Relaxed structures from a DFT study of TiF2 adsorbed on Si-terminated C54-TiSi2(111) precovered with 8.8 Si per nm²

They can include metastable forms and reference structures, such as a clean host or a free molecule. Learned potentials proposed many of the starting structures, and made any amorphous part.

A slab (F2Si60Ti25), relaxed in rev-vdW-DF2 with the first 30 atoms held:
87
Lattice="11.8869 0 0 -3.2621 11.4608 0 0 0 25" pbc="T T F"
Si 0.07 2.651 6
Si 6.014 2.651 6
Si 2.945 6.471 6
Si 8.889 6.471 6
Si -0.123 10.292 6
Si 5.82 10.292 6
Si 3.042 1.896 6.934
Si 8.986 1.896 6.934
Si -0.026 5.716 6.934
Si 5.917 5.716 6.934
Si 2.849 9.536 6.934
Si 8.792 9.536 6.934
Ti 5.072 0.384 7.256
Ti 11.016 0.384 7.256
Ti 2.004 4.204 7.256
Ti 7.947 4.204 7.256
Ti -1.065 8.024 7.256
Ti 4.879 8.024 7.256
Ti -0.968 3.448 8.19
Ti 4.975 3.448 8.19
Ti 1.907 7.269 8.19
Ti 7.85 7.269 8.19
Ti -1.162 11.089 8.19
Ti 4.782 11.089 8.19
Si 1.062 1.936 8.512
Si 7.005 1.936 8.512
Si 3.937 5.757 8.512
Si 9.88 5.757 8.512
Si 0.868 9.577 8.512
Si 6.812 9.577 8.512
Si 4.02 1.19 9.423
Si 9.96 1.184 9.424
Si 0.931 5 9.44
Si 6.898 5.011 9.428
Si -2.112 8.819 9.436
Si 3.812 8.822 9.425
Si 2.918 3.445 9.703
Si 8.86 3.445 9.706
Si -0.147 7.26 9.713
Si 5.786 7.256 9.692
Si 2.721 11.075 9.701
Si 8.662 11.078 9.69
Si -0.05 2.655 10.671
Si 5.906 2.663 10.67
Si 2.839 6.468 10.692
Si 8.79 6.474 10.702
Si -0.228 10.301 10.677
Si 5.695 10.293 10.673
Ti 2.027 1.158 10.987
Ti 7.957 1.158 10.979
Ti 4.91 4.985 10.996
Ti 1.833 8.789 11.004
Ti 7.756 8.799 10.969
Ti -1.047 4.997 11.053
Ti 4.947 0.413 11.91
Ti 10.855 0.374 11.906
Ti 1.868 4.191 11.942
Ti 7.8 4.202 11.924
Ti -1.183 8.044 11.928
Ti 4.739 8.028 11.915
Si -2.238 10.377 12.143
Si 9.855 2.735 12.173
Si 3.938 2.752 12.17
Si 0.842 6.551 12.213
Si 6.814 6.567 12.171
Si 3.721 10.392 12.201
Si 0.927 1.828 13.167
Si 6.905 1.908 13.194
Si 3.892 5.772 13.202
Si 6.703 9.556 13.179
Si 0.804 9.723 13.171
Si -0.223 4.092 13.495
Si 9.966 5.881 13.507
Si 8.579 8.092 13.498
Si 8.8 0.432 13.551
Si 2.898 0.467 13.575
Si 5.752 4.256 13.569
Si 2.811 8.069 13.6
Si 1.764 5.551 14.294
Si 7.692 5.808 14.307
Si -1.379 9.645 14.329
Si 10.748 1.92 14.354
Si 4.815 1.989 14.354
Si 4.651 9.625 14.377
Ti 0.548 7.808 14.856
F -1.112 6.574 15.03
F 1.003 8.258 16.51

A slab (F2Si60Ti25), relaxed in rev-vdW-DF2 with the first 30 atoms held:
87
Lattice="11.8869 0 0 -3.2621 11.4608 0 0 0 25" pbc="T T F"
Si 0.07 2.651 6
Si 6.014 2.651 6
Si 2.945 6.471 6
Si 8.889 6.471 6
Si -0.123 10.292 6
Si 5.82 10.292 6
Si 3.042 1.896 6.934
Si 8.986 1.896 6.934
Si -0.026 5.716 6.934
Si 5.917 5.716 6.934
Si 2.849 9.536 6.934
Si 8.792 9.536 6.934
Ti 5.072 0.384 7.256
Ti 11.016 0.384 7.256
Ti 2.004 4.204 7.256
Ti 7.947 4.204 7.256
Ti -1.065 8.024 7.256
Ti 4.879 8.024 7.256
Ti -0.968 3.448 8.19
Ti 4.975 3.448 8.19
Ti 1.907 7.269 8.19
Ti 7.85 7.269 8.19
Ti -1.162 11.089 8.19
Ti 4.782 11.089 8.19
Si 1.062 1.936 8.512
Si 7.005 1.936 8.512
Si 3.937 5.757 8.512
Si 9.88 5.757 8.512
Si 0.868 9.577 8.512
Si 6.812 9.577 8.512
Si 4.013 1.186 9.427
Si 9.961 1.178 9.428
Si 0.946 5.002 9.434
Si 6.888 5.004 9.43
Si -2.122 8.819 9.433
Si 3.825 8.829 9.421
Si 2.915 3.442 9.711
Si 8.855 3.439 9.698
Si -0.155 7.261 9.709
Si 5.789 7.257 9.7
Si 2.723 11.083 9.699
Si 8.666 11.082 9.7
Si -0.035 2.648 10.679
Si 5.902 2.659 10.677
Si 2.831 6.472 10.691
Si 8.78 6.473 10.685
Si -0.228 10.295 10.664
Si 5.713 10.302 10.675
Ti 2.029 1.149 11.005
Ti 7.965 1.165 10.982
Ti -1.053 4.966 10.98
Ti 4.891 4.98 11.001
Ti 1.839 8.794 10.982
Ti 7.765 8.795 10.991
Ti 4.947 0.403 11.922
Ti 10.875 0.374 11.926
Ti 7.8 4.202 11.925
Ti 4.748 8.04 11.921
Ti 1.86 4.21 11.961
Ti -1.196 8.022 11.954
Si -2.228 10.365 12.137
Si 3.934 2.749 12.176
Si 9.865 2.729 12.162
Si 0.813 6.561 12.217
Si 6.802 6.56 12.18
Si 3.741 10.405 12.175
Si 0.769 9.618 13.112
Si 0.949 1.863 13.195
Si 6.912 1.907 13.197
Si 9.789 5.717 13.196
Si 3.909 5.811 13.225
Si 6.712 9.549 13.201
Si -0.253 4.178 13.522
Si 2.724 8.118 13.52
Si 8.808 0.431 13.56
Si 2.911 0.453 13.589
Si 5.742 4.252 13.568
Si 8.597 8.046 13.559
Si 1.775 5.652 14.313
Si 7.695 5.771 14.349
Si 10.75 1.95 14.354
Si 4.825 1.974 14.355
Si -1.346 9.649 14.355
Si 4.621 9.63 14.362
Ti 0.452 7.774 15.138
F -0.901 6.799 15.813
F 1.344 8.512 16.478

A slab (F2Si60Ti25), relaxed in rev-vdW-DF2 with the first 30 atoms held:
87
Lattice="11.8869 0 0 -3.2621 11.4608 0 0 0 25" pbc="T T F"
Si 0.07 2.651 6
Si 6.014 2.651 6
Si 2.945 6.471 6
Si 8.889 6.471 6
Si -0.123 10.292 6
Si 5.82 10.292 6
Si 3.042 1.896 6.934
Si 8.986 1.896 6.934
Si -0.026 5.716 6.934
Si 5.917 5.716 6.934
Si 2.849 9.536 6.934
Si 8.792 9.536 6.934
Ti 5.072 0.384 7.256
Ti 11.016 0.384 7.256
Ti 2.004 4.204 7.256
Ti 7.947 4.204 7.256
Ti -1.065 8.024 7.256
Ti 4.879 8.024 7.256
Ti -0.968 3.448 8.19
Ti 4.975 3.448 8.19
Ti 1.907 7.269 8.19
Ti 7.85 7.269 8.19
Ti -1.162 11.089 8.19
Ti 4.782 11.089 8.19
Si 1.062 1.936 8.512
Si 7.005 1.936 8.512
Si 3.937 5.757 8.512
Si 9.88 5.757 8.512
Si 0.868 9.577 8.512
Si 6.812 9.577 8.512
Si 4.019 1.19 9.435
Si 9.956 1.185 9.424
Si 0.943 5.006 9.423
Si 6.889 5.005 9.43
Si -2.128 8.82 9.428
Si 3.829 8.823 9.424
Si 2.911 3.449 9.696
Si 8.854 3.443 9.703
Si -0.152 7.266 9.705
Si 5.794 7.26 9.704
Si 2.724 11.078 9.703
Si 8.656 11.084 9.696
Si 5.905 2.647 10.691
Si -0.059 2.663 10.671
Si 2.843 6.471 10.683
Si 8.778 6.477 10.682
Si -0.228 10.289 10.678
Si 5.713 10.29 10.683
Ti 2.005 1.159 10.979
Ti 7.966 1.15 10.989
Ti -1.047 4.987 10.991
Ti 4.909 4.972 11.019
Ti 1.842 8.796 10.982
Ti 7.776 8.798 11.004
Ti 4.96 0.388 11.936
Ti 10.856 0.386 11.934
Ti 1.863 4.219 11.931
Ti 7.804 4.211 11.934
Ti -1.193 8.03 11.948
Ti 4.752 8.018 11.93
Si -2.228 10.377 12.142
Si 3.906 2.738 12.158
Si 9.854 2.751 12.186
Si 0.858 6.565 12.175
Si 6.808 6.565 12.187
Si 3.743 10.371 12.187
Si 0.858 1.994 13.114
Si 6.975 1.942 13.211
Si 3.832 5.71 13.21
Si 9.773 5.728 13.192
Si 0.837 9.545 13.188
Si 6.707 9.525 13.21
Si 2.73 0.478 13.333
Si 8.797 0.404 13.571
Si -0.201 4.281 13.58
Si 5.78 4.271 13.637
Si 2.707 8.05 13.563
Si 8.631 8.075 13.608
Si 4.834 1.957 14.285
Si -1.287 9.616 14.312
Si 10.715 1.985 14.371
Si 1.735 5.797 14.355
Si 7.696 5.796 14.36
Si 4.62 9.592 14.371
Ti 0.463 11.346 15.549
F 1.929 10.493 16.123
F 2.742 0.558 16.857
